Relaxed surfaces of IrYH6 (F-43m)

Miller indices refer to the conventional cell with roughly a = 6.8 Å. A slab's termination, or an adsorbate's site, needn't be the most stable one. Unless it was free, the lattice is the bulk crystal's, which may come from another functional.

A (110) slab (30 H, 5 Ir and 5 Y atoms), relaxed in r2SCAN:
40
Lattice="4.8414 0 0 0 6.8468 0 0 0 27.3346" pbc="T T F"
H 1.119 0.026 7.667
H 3.722 0.026 7.667
H 0 1.764 8.801
H 0 5.277 8.785
Ir 0 0.076 8.875
Y 2.421 1.526 9.02
H 1.253 3.411 10.046
H 3.588 3.411 10.046
H 1.188 6.834 10.067
H 3.653 6.834 10.067
Ir 2.421 3.417 11.234
Y 0 5.14 11.206
H 2.421 5.07 11.221
H 2.421 1.748 11.286
H 1.252 3.429 12.415
H 3.59 3.429 12.415
H 1.179 6.828 12.495
H 3.662 6.828 12.495
H 0 1.654 13.667
Y 2.421 1.699 13.667
H 0 5.173 13.667
Ir 0 6.832 13.667
H 1.179 6.828 14.84
H 3.662 6.828 14.84
H 1.252 3.429 14.92
H 3.59 3.429 14.92
H 2.421 1.748 16.049
Ir 2.421 3.417 16.1
Y 0 5.14 16.128
H 2.421 5.07 16.113
H 1.253 3.411 17.289
H 3.588 3.411 17.289
H 1.188 6.834 17.267
H 3.653 6.834 17.267
Y 2.421 1.526 18.315
Ir 0 0.076 18.459
H 0 1.764 18.533
H 0 5.277 18.55
H 1.119 0.026 19.667
H 3.722 0.026 19.667

A (110) slab (30 H, 5 Ir and 5 Y atoms), relaxed in r2SCAN with the first 16 atoms held:
40
Lattice="4.8414 0 0 0 6.8468 0 0 0 26.2277" pbc="T T F"
Ir 0 0 11.316
H 0 1.663 11.316
Y 2.421 1.712 11.316
H 0 5.184 11.316
H 1.176 0 12.491
H 3.666 0 12.491
H 1.245 3.423 12.56
H 3.597 3.423 12.56
H 2.421 1.76 13.736
Ir 2.421 3.423 13.736
Y 0 5.135 13.736
H 2.421 5.086 13.736
H 1.245 3.423 14.912
H 3.597 3.423 14.912
H 1.176 0 14.981
H 3.666 0 14.981
H 4.829 6.676 7.151
H 4.831 0.314 7.725
H 1.296 3.436 7.749
H 3.544 3.436 7.749
H 2.418 1.837 8.873
H 2.42 5.173 8.894
Ir 2.42 3.483 8.956
Y 4.841 4.95 9.083
H 1.233 3.397 10.146
H 3.608 3.396 10.146
H 1.168 6.844 10.129
H 3.675 6.845 10.128
H 4.828 5.151 16.055
H 0.002 1.624 16.24
Y 2.414 1.712 16.205
Ir 0.001 6.816 16.161
H 1.183 6.761 17.335
H 3.522 3.361 17.373
H 3.682 6.782 17.354
Y 0.12 4.803 18.266
H 2.035 1.81 18.473
Ir 2.35 3.425 18.598
H 2.642 5.056 18.964
H 1.237 3.386 19.823

A (331) slab (42 H, 7 Ir and 7 Y atoms), relaxed in r2SCAN with the first 24 atoms held:
56
Lattice="4.8414 0 0 2.4207 10.5516 0 0 0 27.0136" pbc="T T F"
Y 0 0 11.543
H 1.245 5.268 11.51
H 3.597 5.268 11.51
H 4.841 10.504 11.555
Ir 4.841 8.886 11.936
H 4.841 7.267 12.318
H 1.176 1.952 12.362
H 3.666 1.952 12.362
H 4.841 3.84 13.125
Y 2.421 3.887 13.114
H 3.666 9.155 13.081
H 6.017 9.155 13.081
Ir 4.841 2.221 13.507
H 4.841 0.603 13.888
H 3.597 5.839 13.933
H 6.086 5.839 13.933
H 1.176 2.491 14.651
H 3.666 2.491 14.651
H 2.421 7.727 14.696
Y 4.841 7.775 14.685
Ir 2.421 6.109 15.078
H 2.421 4.49 15.459
H 3.666 9.727 15.504
H 6.017 9.727 15.504
H 1.13 0.917 7.6
H 3.711 0.917 7.6
H 4.841 2.861 8.379
Y 2.421 2.613 8.662
Ir 4.841 1.206 8.773
H 2.421 10.138 9.033
H 1.248 4.831 9.143
H 3.594 4.831 9.143
H 2.421 6.722 9.935
H 1.177 1.336 9.965
H 3.664 1.336 9.965
Ir 2.421 5.088 10.299
Y 4.841 6.658 10.264
H 2.421 3.49 10.728
H 3.65 8.621 10.775
H 6.033 8.621 10.775
H 3.563 6.389 16.236
H 6.12 6.389 16.236
H 2.421 1.031 16.467
Y 4.841 0.947 16.554
Ir 4.841 9.92 16.644
H 1.188 3.026 17.049
H 3.654 3.026 17.049
H 4.841 8.294 16.982
Y 2.421 4.771 17.751
H 4.841 5.079 17.796
H 3.734 10.053 17.863
H 5.948 10.053 17.863
Ir 4.841 3.426 18.175
H 4.841 1.877 18.722
H 1.113 3.675 19.367
H 3.729 3.675 19.367
